Relaxed structures: Fm-3m Pd(111) on P63mc BeO(0001)A

4 cells of Pd(111) on 4 of BeO(0001)A, with [01-1] along [11-20]; the film is strained by −2.4% and −2.4% in the plane and +2.6% along its normal. The learned potential PET-MAD placed the film on the substrate, for up to three pairs of terminations. DFT then relaxed up to 6 Å on each side of the interface, with the rest of the substrate held and the rest of the film rigid, and the same atoms of each slab alone.

The interface (Be36O36Pd24), relaxed in r2SCAN+rVV10:
96
Lattice="5.3774 0 0 -2.6887 4.657 0 0 0 46.08" pbc="T T F"
Be -1.344 2.332 7.063
O 4.033 0.873 7.629
O -0.081 3.062 7.629
O 2.77 3.061 7.628
O 1.344 0.78 7.785
Be 1.344 3.884 8.019
Be 0.093 1.503 8.282
Be 2.596 1.503 8.28
Be -1.345 3.991 8.28
O 1.343 3.883 9.769
O -0.001 1.554 9.894
O 2.688 1.554 9.892
O -1.346 3.882 9.892
Be 1.344 0.777 10.426
Be 4.032 0.769 10.391
Be 0.007 3.111 10.391
Be 2.68 3.111 10.391
O 1.344 0.776 12.042
O 4.033 0.776 12.042
O 0 3.105 12.042
O 2.689 3.105 12.042
Be 0 1.552 12.575
Be 2.689 1.552 12.575
Be -1.344 3.881 12.575
Be 1.344 3.881 12.575
O 0 1.552 14.225
O 2.689 1.552 14.225
O -1.344 3.881 14.225
O 1.344 3.881 14.225
Be 1.344 0.776 14.758
Be 4.033 0.776 14.758
Be 0 3.105 14.758
Be 2.689 3.105 14.758
O 1.344 0.776 16.408
O 4.033 0.776 16.408
O 0 3.105 16.408
O 2.689 3.105 16.408
Be 0 1.552 16.941
Be 2.689 1.552 16.941
Be -1.344 3.881 16.941
Be 1.344 3.881 16.941
O 0 1.552 18.591
O 2.689 1.552 18.591
O -1.344 3.881 18.591
O 1.344 3.881 18.591
Be 1.344 0.776 19.124
Be 4.033 0.776 19.124
Be 0 3.105 19.124
Be 2.689 3.105 19.124
O 1.344 0.776 20.774
O 4.033 0.776 20.774
O 0 3.105 20.774
O 2.689 3.105 20.774
Be 0 1.552 21.308
Be 2.689 1.552 21.308
Be -1.344 3.881 21.308
Be 1.344 3.881 21.308
O 0.002 1.551 22.947
O 2.688 1.551 22.946
O -1.343 3.882 22.946
O 1.345 3.881 22.942
Be 1.345 0.776 23.419
Be 4.034 0.747 23.522
Be 0.026 3.119 23.522
Be 2.665 3.119 23.522
O 1.346 0.775 25.101
O 4.035 0.833 25.136
O -0.048 3.075 25.136
O 2.74 3.075 25.134
Be -0.024 1.566 25.428
Be 2.716 1.567 25.43
Be -1.343 3.85 25.43
Pd 1.356 0.77 27.731
Pd 4.046 0.761 27.657
Pd 0.021 3.103 27.657
Pd 2.693 3.103 27.664
Pd -0.017 1.563 29.992
Pd 2.682 1.564 29.994
Pd -1.357 3.883 29.994
Pd 1.331 3.889 29.991
Pd 2.656 0.02 32.29
Pd 5.344 0.02 32.29
Pd 1.311 2.349 32.29
Pd 4 2.349 32.294
Pd 1.29 0.809 34.592
Pd 3.979 0.809 34.592
Pd -0.054 3.137 34.592
Pd 2.635 3.137 34.592
Pd -0.05 1.584 36.877
Pd 2.639 1.584 36.877
Pd -1.395 3.913 36.877
Pd 1.294 3.913 36.877
Pd 2.637 0.034 39.19
Pd 5.326 0.034 39.19
Pd 1.293 2.363 39.19
Pd 3.981 2.363 39.19

The strained slab of Fm-3m Pd(111) alone (Pd24), relaxed in r2SCAN+rVV10:
24
Lattice="5.3774 0 0 -2.6887 4.657 0 0 0 25.6" pbc="T T F"
Pd 1.371 0.767 7.036
Pd 4.06 0.767 7.035
Pd 0.027 3.096 7.035
Pd 2.716 3.096 7.035
Pd 0.019 1.547 9.346
Pd 2.707 1.548 9.345
Pd -1.326 3.876 9.345
Pd 1.363 3.876 9.345
Pd -1.33 2.327 11.642
Pd 1.359 2.327 11.643
Pd -2.674 4.655 11.643
Pd 0.015 4.655 11.643
Pd 1.352 0.78 13.94
Pd 4.041 0.78 13.94
Pd 0.007 3.109 13.94
Pd 2.696 3.109 13.94
Pd 0.011 1.556 16.224
Pd 2.7 1.556 16.224
Pd -1.333 3.884 16.224
Pd 1.356 3.884 16.224
Pd 0.01 0.006 18.537
Pd 2.698 0.006 18.537
Pd -1.335 2.334 18.537
Pd 1.354 2.334 18.537

The interface (Be36O36Pd24), relaxed in r2SCAN+rVV10:
96
Lattice="5.3774 0 0 -2.6887 4.657 0 0 0 46.08" pbc="T T F"
O 1.344 0.777 7.053
O -0.002 3.108 7.053
O 2.69 3.108 7.052
Be -1.345 3.884 7.456
Be 0.241 1.694 7.572
Be 2.448 1.693 7.57
Be 1.344 3.609 7.568
O -0.014 1.545 9.149
O 2.703 1.545 9.149
O 1.344 3.898 9.148
O -1.345 3.882 9.198
Be 1.344 0.745 9.706
Be 4.033 0.777 9.703
Be -0.028 3.122 9.706
Be 2.716 3.122 9.706
O 1.344 0.776 11.341
O 4.033 0.776 11.341
O 0 3.105 11.341
O 2.689 3.105 11.341
Be 0 1.552 11.874
Be 2.689 1.552 11.874
Be -1.344 3.881 11.874
Be 1.344 3.881 11.874
O 0 1.552 13.524
O 2.689 1.552 13.524
O -1.344 3.881 13.524
O 1.344 3.881 13.524
Be 1.344 0.776 14.057
Be 4.033 0.776 14.057
Be 0 3.105 14.057
Be 2.689 3.105 14.057
O 1.344 0.776 15.707
O 4.033 0.776 15.707
O 0 3.105 15.707
O 2.689 3.105 15.707
Be 0 1.552 16.24
Be 2.689 1.552 16.24
Be -1.344 3.881 16.24
Be 1.344 3.881 16.24
O 0 1.552 17.89
O 2.689 1.552 17.89
O -1.344 3.881 17.89
O 1.344 3.881 17.89
Be 1.344 0.776 18.423
Be 4.033 0.776 18.423
Be 0 3.105 18.423
Be 2.689 3.105 18.423
O 1.344 0.776 20.073
O 4.033 0.776 20.073
O 0 3.105 20.073
O 2.689 3.105 20.073
Be 0 1.552 20.606
Be 2.689 1.552 20.606
Be -1.344 3.881 20.606
Be 1.344 3.881 20.606
O 0.001 1.551 22.255
O 2.689 1.558 22.253
O -1.349 3.876 22.253
O 1.351 3.876 22.253
Be 1.355 0.77 22.779
Be 4.024 0.77 22.779
Be 0.001 3.114 22.78
Be 2.689 3.104 22.817
O 1.364 0.764 24.414
O 4.016 0.764 24.414
O 0.001 3.123 24.415
O 2.69 3.103 24.523
Be 0.001 1.55 24.862
Be 2.69 1.516 25.013
Be -1.313 3.896 25.013
Be 1.316 3.896 25.012
O 0.002 1.549 26.385
Pd 0.001 4.653 27.287
Pd 1.393 2.36 27.54
Pd 3.981 2.355 27.548
Pd 2.683 4.594 27.539
Pd 1.358 0.764 29.822
Pd 4.032 0.763 29.834
Pd 0.007 3.106 29.835
Pd 2.696 3.096 29.769
Pd -0.002 1.549 32.139
Pd 2.685 1.556 32.118
Pd -1.353 3.875 32.118
Pd 1.343 3.877 32.12
Pd 2.663 0.011 34.423
Pd 5.351 0.011 34.423
Pd 1.318 2.339 34.423
Pd 4.007 2.339 34.423
Pd 1.322 0.786 36.708
Pd 4.011 0.786 36.708
Pd -0.022 3.114 36.708
Pd 2.667 3.114 36.708
Pd -0.024 1.565 39.021
Pd 2.665 1.565 39.021
Pd -1.368 3.893 39.021
Pd 1.321 3.893 39.021
